Relaxed point defects in CaIr2B2 (Fddd)

Each is one defect in a periodic cell, named by the atoms that it adds and removes. Nearby atoms may have rearranged, and its site needn't be the most stable one. Unless it was free, the lattice is the bulk crystal's, which may come from another functional.

One Ca vacancy (B24Ca11Ir24), relaxed in r2SCAN+rVV10:
59
Lattice="-8.8904 0 5.3194 -17.7808 0 0 -5.9269 -9.2258 0" pbc="T T T"
Ir -18.503 -5.785 0.046
Ir -12.6 -5.768 0.039
Ir -9.626 -1.151 0.039
Ir -3.723 -1.135 0.046
Ir -6.67 -5.762 0.08
Ir -15.556 -1.157 0.08
Ca -17.022 -8.074 1.33
Ca -11.131 -8.071 1.33
B -19.99 -6.434 1.319
B -14.076 -6.429 1.327
B -8.164 -6.426 1.331
B -22.96 -5.088 1.314
B -17.02 -5.119 1.318
B -11.138 -5.102 1.344
Ca -20.003 -3.46 1.313
Ca -14.06 -3.48 1.335
Ca -8.165 -3.439 1.335
B -17.047 -1.832 1.314
B -11.087 -1.817 1.344
B -5.206 -1.8 1.318
B -20.016 -0.485 1.319
B -14.062 -0.493 1.331
B -8.15 -0.49 1.327
Ir -21.486 -5.771 2.569
Ir -15.553 -5.768 2.616
Ir -9.648 -5.776 2.607
Ir -6.673 -1.151 2.616
Ir -18.521 -1.149 2.569
Ir -12.578 -1.143 2.607
Ir -25.924 -8.076 2.705
Ir -20.009 -8.069 2.705
Ir -14.076 -8.073 2.71
Ir -17.057 -3.472 2.7
Ir -11.113 -3.46 2.733
Ir -22.95 -3.448 2.7
Ca -24.403 -5.814 3.864
B -21.435 -4.147 3.94
B -18.572 -2.773 3.94
Ca -15.604 -1.106 3.864
B -24.42 -8.737 3.956
B -18.521 -8.692 3.984
B -12.626 -8.74 4.018
B -27.413 -7.453 3.984
B -21.514 -7.408 3.956
B -15.527 -7.405 4.018
Ca -18.529 -5.759 3.99
B -15.623 -4.141 4.03
B -9.621 -4.132 3.988
B -24.384 -2.778 4.03
B -12.605 -2.788 3.988
Ca -21.477 -1.16 3.99
Ca -12.633 -5.816 4.103
Ca -9.593 -1.103 4.103
Ir -28.899 -8.083 5.264
Ir -22.967 -8.073 5.264
Ir -17.035 -8.063 5.264
Ir -25.907 -3.483 5.251
Ir -20.003 -3.46 5.273
Ir -14.1 -3.436 5.251
